Relaxed surfaces of CdAs2 (I4122)

Miller indices refer to the conventional cell with roughly a = 8.0 Å, c = 4.7 Å. A slab's termination, or an adsorbate's site, needn't be the most stable one. Unless it was free, the lattice is the bulk crystal's, which may come from another functional.

A (100) slab (48 As and 24 Cd atoms), relaxed in r2SCAN+rVV10 with the first 24 atoms held:
72
Lattice="7.9808 0 0 0 9.3812 0 0 0 36.8091" pbc="T T F"
As 0.482 1.759 15.171
As 3.509 4.104 15.171
As 0.482 6.45 15.171
As 3.509 8.795 15.171
As 1.995 0.586 16.684
As 1.995 5.277 16.684
Cd 3.99 2.345 17.166
Cd 0 3.518 17.166
Cd 3.99 7.036 17.166
Cd 0 8.209 17.166
As 5.986 0.586 17.648
As 5.986 5.277 17.648
As 7.499 1.759 19.161
As 4.472 4.104 19.161
As 7.499 6.45 19.161
As 4.472 8.795 19.161
As 5.986 2.932 20.675
As 5.986 7.622 20.675
Cd 0 0 21.156
Cd 3.99 1.173 21.156
Cd 0 4.691 21.156
Cd 3.99 5.863 21.156
As 1.995 2.932 21.638
As 1.995 7.622 21.638
As 0.81 2.188 6.852
As 3.179 8.366 6.852
As 2.815 3.554 7.259
As 1.174 6.999 7.258
As 1.995 0.587 8.247
As 1.995 5.277 8.836
Cd 7.871 3.474 9.017
Cd 4.1 7.08 9.017
Cd 3.996 2.292 9.278
Cd 7.974 8.262 9.277
As 5.986 0.586 9.679
As 5.986 5.277 9.656
As 7.529 1.772 11.158
As 4.481 4.115 11.182
As 7.49 6.439 11.182
As 4.442 8.782 11.158
As 6.009 2.933 12.674
As 5.963 7.621 12.674
Cd 7.969 0.006 13.163
Cd 4.003 1.167 13.163
Cd 0.01 4.687 13.184
Cd 3.98 5.867 13.185
As 2.002 2.925 13.657
As 1.989 7.628 13.657
As 3.518 4.11 23.143
As 3.522 8.785 23.142
As 0.489 1.767 23.157
As 0.498 6.432 23.174
As 2.017 0.59 24.655
As 2.022 5.266 24.687
Cd 3.989 2.385 25.13
Cd 4.133 6.974 25.065
Cd 7.957 8.28 25.06
Cd 0.138 3.402 25.329
As 5.912 0.573 25.527
As 6.129 5.193 25.716
As 4.361 8.819 27.09
As 7.418 1.558 27.165
As 4.587 4.02 27.177
As 7.396 6.722 27.192
Cd 3.397 6.149 28.252
As 5.965 2.764 28.739
As 5.769 7.674 28.723
Cd 3.655 1.329 28.956
As 0.915 6.206 29.064
Cd 0.105 9.168 29.296
Cd 0.674 3.601 29.417
As 1.641 1.478 30.526
